Relaxed structures from a DFT study of CHCC adsorbed on Si-terminated NbSi2(10-12)

They can include metastable forms and reference structures, such as a clean host or a free molecule. Learned potentials proposed many of the starting structures, and made any amorphous part.

A slab (C3HNb27Si60), relaxed in rev-vdW-DF2 with the first 45 atoms held:
91
Lattice="14.3393 0 0 -4.658 10.7008 0 0 0 22.5" pbc="T T F"
Si 10.837 1.617 6
Si 6.56 2.243 6.037
Si -0.275 5.184 6
Si 9.787 5.81 6.037
Si 2.952 8.751 6
Si -1.325 9.377 6.037
Si 13.782 0.504 6.487
Si 2.67 4.071 6.487
Si 5.897 7.638 6.487
Nb 8.364 0.541 6.881
Si 4.105 1.081 6.863
Nb 11.592 4.108 6.881
Si 7.332 4.648 6.863
Nb 0.479 7.674 6.881
Si 10.559 8.215 6.863
Nb 0.284 2.986 7.313
Nb 3.511 6.553 7.313
Nb 6.738 10.12 7.313
Nb 1.702 0.082 7.744
Nb 4.929 3.648 7.744
Nb 8.156 7.215 7.744
Si 9.119 3.031 7.763
Si -1.993 6.598 7.763
Si 1.234 10.165 7.763
Si 12.238 1.901 8.138
Si 1.126 5.468 8.138
Si 4.353 9.035 8.138
Si 6.803 2.023 8.588
Si 2.526 2.649 8.626
Si 10.03 5.59 8.588
Si 5.753 6.216 8.626
Si -1.082 9.157 8.588
Si 8.981 9.783 8.626
Si 9.748 0.911 9.076
Si -1.364 4.478 9.076
Si 1.863 8.045 9.076
Nb 4.331 0.947 9.47
Si 0.071 1.487 9.451
Nb 7.558 4.514 9.47
Si 3.298 5.054 9.451
Nb 10.785 8.081 9.47
Si 6.525 8.621 9.451
Nb 10.589 3.393 9.901
Nb -0.523 6.96 9.901
Nb 2.704 10.526 9.901
Nb 12.003 0.492 10.304
Si 5.098 3.44 10.344
Si 8.324 6.988 10.317
Nb 4.119 7.622 10.336
Si -2.811 10.551 10.313
Nb 0.894 4.051 10.351
Si 8.229 2.288 10.705
Si 11.444 5.87 10.709
Si 0.34 9.433 10.703
Si 2.763 2.402 11.153
Si 12.84 3.066 11.174
Si 5.991 6.032 11.154
Si 1.727 6.653 11.217
Si 9.193 9.566 11.226
Si 4.938 10.193 11.169
Si 5.699 1.324 11.707
Si 8.943 4.881 11.704
Si -2.189 8.439 11.71
Nb 0.289 1.365 12.05
Nb 6.789 8.547 12.023
Nb 3.522 4.912 12.06
Si -0.707 5.483 12.142
Si 10.456 1.929 12.201
Si 2.549 9.022 12.256
Nb 3.346 0.159 12.388
Nb 9.815 7.339 12.406
Nb 6.531 3.865 12.483
Nb 0.072 8.008 12.848
Si 12.262 0.319 12.932
Nb 7.95 0.919 12.887
Nb 11.181 4.457 12.871
Si 4.541 7.7 13.005
Si 1.226 3.679 13.057
Si 7.459 6.257 13.131
Si -3.711 9.746 13.201
Si 3.375 2.45 13.533
Si 12.909 2.724 13.582
Si 8.917 3.302 13.62
Si 1.404 5.968 13.592
Si -2.204 6.849 13.609
Si 5.266 10.127 13.594
Si 1.028 10.434 13.618
C 4.754 3.643 13.752
C 5.023 4.973 13.817
C 4.242 6.148 14.001
H 3.591 6.186 14.887

A slab (C3HNb27Si60), relaxed in rev-vdW-DF2 with the first 45 atoms held:
91
Lattice="14.3393 0 0 -4.658 10.7008 0 0 0 22.5" pbc="T T F"
Si 10.837 1.617 6
Si 6.56 2.243 6.037
Si -0.275 5.184 6
Si 9.787 5.81 6.037
Si 2.952 8.751 6
Si -1.325 9.377 6.037
Si 13.782 0.504 6.487
Si 2.67 4.071 6.487
Si 5.897 7.638 6.487
Nb 8.364 0.541 6.881
Si 4.105 1.081 6.863
Nb 11.592 4.108 6.881
Si 7.332 4.648 6.863
Nb 0.479 7.674 6.881
Si 10.559 8.215 6.863
Nb 0.284 2.986 7.313
Nb 3.511 6.553 7.313
Nb 6.738 10.12 7.313
Nb 1.702 0.082 7.744
Nb 4.929 3.648 7.744
Nb 8.156 7.215 7.744
Si 9.119 3.031 7.763
Si -1.993 6.598 7.763
Si 1.234 10.165 7.763
Si 12.238 1.901 8.138
Si 1.126 5.468 8.138
Si 4.353 9.035 8.138
Si 6.803 2.023 8.588
Si 2.526 2.649 8.626
Si 10.03 5.59 8.588
Si 5.753 6.216 8.626
Si -1.082 9.157 8.588
Si 8.981 9.783 8.626
Si 9.748 0.911 9.076
Si -1.364 4.478 9.076
Si 1.863 8.045 9.076
Nb 4.331 0.947 9.47
Si 0.071 1.487 9.451
Nb 7.558 4.514 9.47
Si 3.298 5.054 9.451
Nb 10.785 8.081 9.47
Si 6.525 8.621 9.451
Nb 10.589 3.393 9.901
Nb -0.523 6.96 9.901
Nb 2.704 10.526 9.901
Nb 12.012 0.487 10.306
Si 5.073 3.42 10.309
Nb 0.89 4.059 10.297
Si 8.321 7.003 10.349
Nb 4.127 7.624 10.344
Si -2.779 10.57 10.317
Si 8.23 2.296 10.701
Si 11.465 5.851 10.688
Si 0.339 9.434 10.712
Si 2.723 2.427 11.244
Si 12.816 3.061 11.162
Si 6.001 5.984 11.152
Si 1.727 6.625 11.167
Si 9.244 9.59 11.218
Si 4.963 10.192 11.191
Si 5.695 1.315 11.711
Si 8.917 4.885 11.7
Si -2.196 8.467 11.742
Nb 0.293 1.415 12.02
Nb 3.523 4.93 12.044
Nb 6.835 8.517 12.117
Si 10.437 1.911 12.228
Si -0.637 5.458 12.192
Si 2.563 9.059 12.194
Nb 3.359 0.198 12.418
Nb 6.56 3.728 12.378
Nb 9.824 7.332 12.456
Nb 7.967 0.888 12.85
Si 12.258 0.312 12.913
Si 1.152 3.852 12.93
Nb 11.18 4.47 12.862
Nb 0.079 8.027 12.876
Si 4.435 7.354 13.017
Si 4.161 2.603 13.22
Si -3.666 9.955 13.242
Si 6.479 6.021 13.53
Si 12.938 2.754 13.577
Si 8.9 3.314 13.607
Si 1.818 6.283 13.572
Si -2.14 6.795 13.594
Si 4.89 9.736 13.61
Si 1.033 10.431 13.604
C 7.855 7.183 13.769
C 8.537 8.271 14.059
C 9.78 8.796 14.391
H 10.254 8.412 15.304

A slab (C3HNb27Si60), relaxed in rev-vdW-DF2 with the first 45 atoms held:
91
Lattice="14.3393 0 0 -4.658 10.7008 0 0 0 22.5" pbc="T T F"
Si 10.837 1.617 6
Si 6.56 2.243 6.037
Si -0.275 5.184 6
Si 9.787 5.81 6.037
Si 2.952 8.751 6
Si -1.325 9.377 6.037
Si 13.782 0.504 6.487
Si 2.67 4.071 6.487
Si 5.897 7.638 6.487
Nb 8.364 0.541 6.881
Si 4.105 1.081 6.863
Nb 11.592 4.108 6.881
Si 7.332 4.648 6.863
Nb 0.479 7.674 6.881
Si 10.559 8.215 6.863
Nb 0.284 2.986 7.313
Nb 3.511 6.553 7.313
Nb 6.738 10.12 7.313
Nb 1.702 0.082 7.744
Nb 4.929 3.648 7.744
Nb 8.156 7.215 7.744
Si 9.119 3.031 7.763
Si -1.993 6.598 7.763
Si 1.234 10.165 7.763
Si 12.238 1.901 8.138
Si 1.126 5.468 8.138
Si 4.353 9.035 8.138
Si 6.803 2.023 8.588
Si 2.526 2.649 8.626
Si 10.03 5.59 8.588
Si 5.753 6.216 8.626
Si -1.082 9.157 8.588
Si 8.981 9.783 8.626
Si 9.748 0.911 9.076
Si -1.364 4.478 9.076
Si 1.863 8.045 9.076
Nb 4.331 0.947 9.47
Si 0.071 1.487 9.451
Nb 7.558 4.514 9.47
Si 3.298 5.054 9.451
Nb 10.785 8.081 9.47
Si 6.525 8.621 9.451
Nb 10.589 3.393 9.901
Nb -0.523 6.96 9.901
Nb 2.704 10.526 9.901
Nb 12.011 0.499 10.307
Si 5.088 3.44 10.338
Nb 0.89 4.063 10.31
Si 8.33 7 10.322
Nb 4.122 7.625 10.32
Si -2.8 10.558 10.314
Si 8.224 2.302 10.717
Si 11.443 5.863 10.713
Si 0.316 9.431 10.705
Si 2.727 2.447 11.247
Si 12.838 3.059 11.156
Si 5.995 6.009 11.184
Si 1.72 6.637 11.229
Si 9.197 9.564 11.243
Si 4.938 10.206 11.162
Si 5.691 1.349 11.704
Si -2.183 8.451 11.72
Si 8.879 4.887 11.77
Nb 3.552 4.959 12.017
Nb 6.764 8.555 12.015
Nb 0.306 1.383 12.052
Si 10.468 1.94 12.197
Si -0.686 5.463 12.174
Si 2.477 9.07 12.168
Nb 3.345 0.194 12.393
Nb 9.816 7.326 12.43
Nb 6.517 3.788 12.504
Si 12.302 0.363 12.93
Nb 7.95 0.908 12.874
Nb 11.166 4.466 12.871
Nb 0.09 8.015 12.874
Si 1.154 3.927 12.962
Si 4.441 7.891 12.967
Si 7.378 6.33 13.197
Si -3.706 9.764 13.22
Si 4.121 2.563 13.252
Si 13.026 2.865 13.579
Si 8.93 3.251 13.62
Si -2.185 6.855 13.613
Si 5.35 10.256 13.603
Si 1.019 10.454 13.63
Si 1.855 6.223 13.739
C 3.782 6.33 13.93
C 4.902 5.596 14.025
C 6.206 5.281 14.33
H 6.503 5.157 15.379

A slab (C3HNb27Si60), relaxed in rev-vdW-DF2 with the first 45 atoms held:
91
Lattice="14.3393 0 0 -4.658 10.7008 0 0 0 22.5" pbc="T T F"
Si 10.837 1.617 6
Si 6.56 2.243 6.037
Si -0.275 5.184 6
Si 9.787 5.81 6.037
Si 2.952 8.751 6
Si -1.325 9.377 6.037
Si 13.782 0.504 6.487
Si 2.67 4.071 6.487
Si 5.897 7.638 6.487
Nb 8.364 0.541 6.881
Si 4.105 1.081 6.863
Nb 11.592 4.108 6.881
Si 7.332 4.648 6.863
Nb 0.479 7.674 6.881
Si 10.559 8.215 6.863
Nb 0.284 2.986 7.313
Nb 3.511 6.553 7.313
Nb 6.738 10.12 7.313
Nb 1.702 0.082 7.744
Nb 4.929 3.648 7.744
Nb 8.156 7.215 7.744
Si 9.119 3.031 7.763
Si -1.993 6.598 7.763
Si 1.234 10.165 7.763
Si 12.238 1.901 8.138
Si 1.126 5.468 8.138
Si 4.353 9.035 8.138
Si 6.803 2.023 8.588
Si 2.526 2.649 8.626
Si 10.03 5.59 8.588
Si 5.753 6.216 8.626
Si -1.082 9.157 8.588
Si 8.981 9.783 8.626
Si 9.748 0.911 9.076
Si -1.364 4.478 9.076
Si 1.863 8.045 9.076
Nb 4.331 0.947 9.47
Si 0.071 1.487 9.451
Nb 7.558 4.514 9.47
Si 3.298 5.054 9.451
Nb 10.785 8.081 9.47
Si 6.525 8.621 9.451
Nb 10.589 3.393 9.901
Nb -0.523 6.96 9.901
Nb 2.704 10.526 9.901
Nb 12.007 0.491 10.315
Si 5.081 3.421 10.316
Nb 0.894 4.058 10.307
Si 8.316 6.992 10.331
Nb 4.119 7.625 10.311
Si -2.805 10.562 10.318
Si 8.221 2.289 10.699
Si 11.43 5.866 10.725
Si 0.335 9.437 10.706
Si 12.838 3.041 11.165
Si 5.952 5.998 11.222
Si 1.726 6.626 11.172
Si 9.204 9.562 11.235
Si 4.954 10.193 11.183
Si 2.731 2.431 11.254
Si 5.698 1.327 11.705
Si 8.936 4.877 11.703
Si -2.197 8.47 11.703
Nb 0.322 1.378 12.026
Nb 3.538 4.943 12.035
Nb 6.769 8.514 12.033
Si 10.449 1.877 12.201
Si -0.676 5.469 12.166
Si 2.575 9.024 12.202
Nb 3.349 0.199 12.412
Nb 6.553 3.777 12.413
Nb 9.78 7.353 12.488
Nb 7.955 0.842 12.837
Si 1.132 3.832 12.935
Nb 11.183 4.42 12.923
Nb 0.106 8.029 12.862
Si 12.283 0.211 12.957
Si 4.39 7.335 12.952
Si 4.197 2.639 13.211
Si 7.351 6.223 13.205
Si -3.709 9.816 13.217
Si 12.886 2.608 13.556
Si 8.784 3.182 13.576
Si 1.77 6.216 13.579
Si 4.872 9.671 13.58
Si 1.031 10.441 13.595
Si -2.049 7.023 13.675
C 10.754 6.309 14.319
C 9.852 3.955 14.94
C 10.254 5.234 14.856
H 10.064 3.331 15.815

A slab (C3HNb27Si60), relaxed in rev-vdW-DF2 with the first 45 atoms held:
91
Lattice="14.3393 0 0 -4.658 10.7008 0 0 0 22.5" pbc="T T F"
Si 10.837 1.617 6
Si 6.56 2.243 6.037
Si -0.275 5.184 6
Si 9.787 5.81 6.037
Si 2.952 8.751 6
Si -1.325 9.377 6.037
Si 13.782 0.504 6.487
Si 2.67 4.071 6.487
Si 5.897 7.638 6.487
Nb 8.364 0.541 6.881
Si 4.105 1.081 6.863
Nb 11.592 4.108 6.881
Si 7.332 4.648 6.863
Nb 0.479 7.674 6.881
Si 10.559 8.215 6.863
Nb 0.284 2.986 7.313
Nb 3.511 6.553 7.313
Nb 6.738 10.12 7.313
Nb 1.702 0.082 7.744
Nb 4.929 3.648 7.744
Nb 8.156 7.215 7.744
Si 9.119 3.031 7.763
Si -1.993 6.598 7.763
Si 1.234 10.165 7.763
Si 12.238 1.901 8.138
Si 1.126 5.468 8.138
Si 4.353 9.035 8.138
Si 6.803 2.023 8.588
Si 2.526 2.649 8.626
Si 10.03 5.59 8.588
Si 5.753 6.216 8.626
Si -1.082 9.157 8.588
Si 8.981 9.783 8.626
Si 9.748 0.911 9.076
Si -1.364 4.478 9.076
Si 1.863 8.045 9.076
Nb 4.331 0.947 9.47
Si 0.071 1.487 9.451
Nb 7.558 4.514 9.47
Si 3.298 5.054 9.451
Nb 10.785 8.081 9.47
Si 6.525 8.621 9.451
Nb 10.589 3.393 9.901
Nb -0.523 6.96 9.901
Nb 2.704 10.526 9.901
Nb 12.001 0.491 10.345
Si 5.091 3.428 10.323
Nb 0.892 4.066 10.312
Si 8.304 6.977 10.318
Nb 4.118 7.636 10.307
Si -2.774 10.563 10.341
Si 8.222 2.296 10.71
Si 11.456 5.855 10.718
Si 0.339 9.422 10.714
Si 9.211 9.523 11.102
Si 2.762 2.474 11.157
Si 12.837 3.049 11.237
Si 5.958 6.011 11.248
Si 1.712 6.631 11.163
Si 4.948 10.177 11.158
Si 5.68 1.313 11.709
Si 8.95 4.862 11.723
Si -2.184 8.449 11.691
Nb 0.298 1.293 11.974
Nb 3.547 4.976 12.033
Si 10.38 1.924 12.138
Nb 6.772 8.511 12.072
Si -0.678 5.483 12.237
Si 2.567 9.073 12.226
Nb 6.593 3.768 12.409
Nb 9.789 7.299 12.405
Nb 3.237 0.345 12.524
Nb 7.929 0.9 12.865
Nb 11.231 4.42 12.872
Si 4.403 7.506 12.934
Nb 0.054 8.055 12.892
Si 1.272 4.136 12.971
Si 12.257 0.386 13.062
Si 4.23 2.716 13.165
Si 7.422 6.167 13.2
Si 9.498 9.621 13.509
Si 8.937 3.282 13.633
Si 2.06 6.601 13.588
Si -2.202 6.859 13.628
Si 5.188 10.071 13.578
Si 0.99 10.46 13.62
C 0.658 2.588 13.847
Si 13.031 2.636 13.792
C 1.277 0.09 13.899
C 1.518 1.464 13.908
H -2.505 10.08 14.074
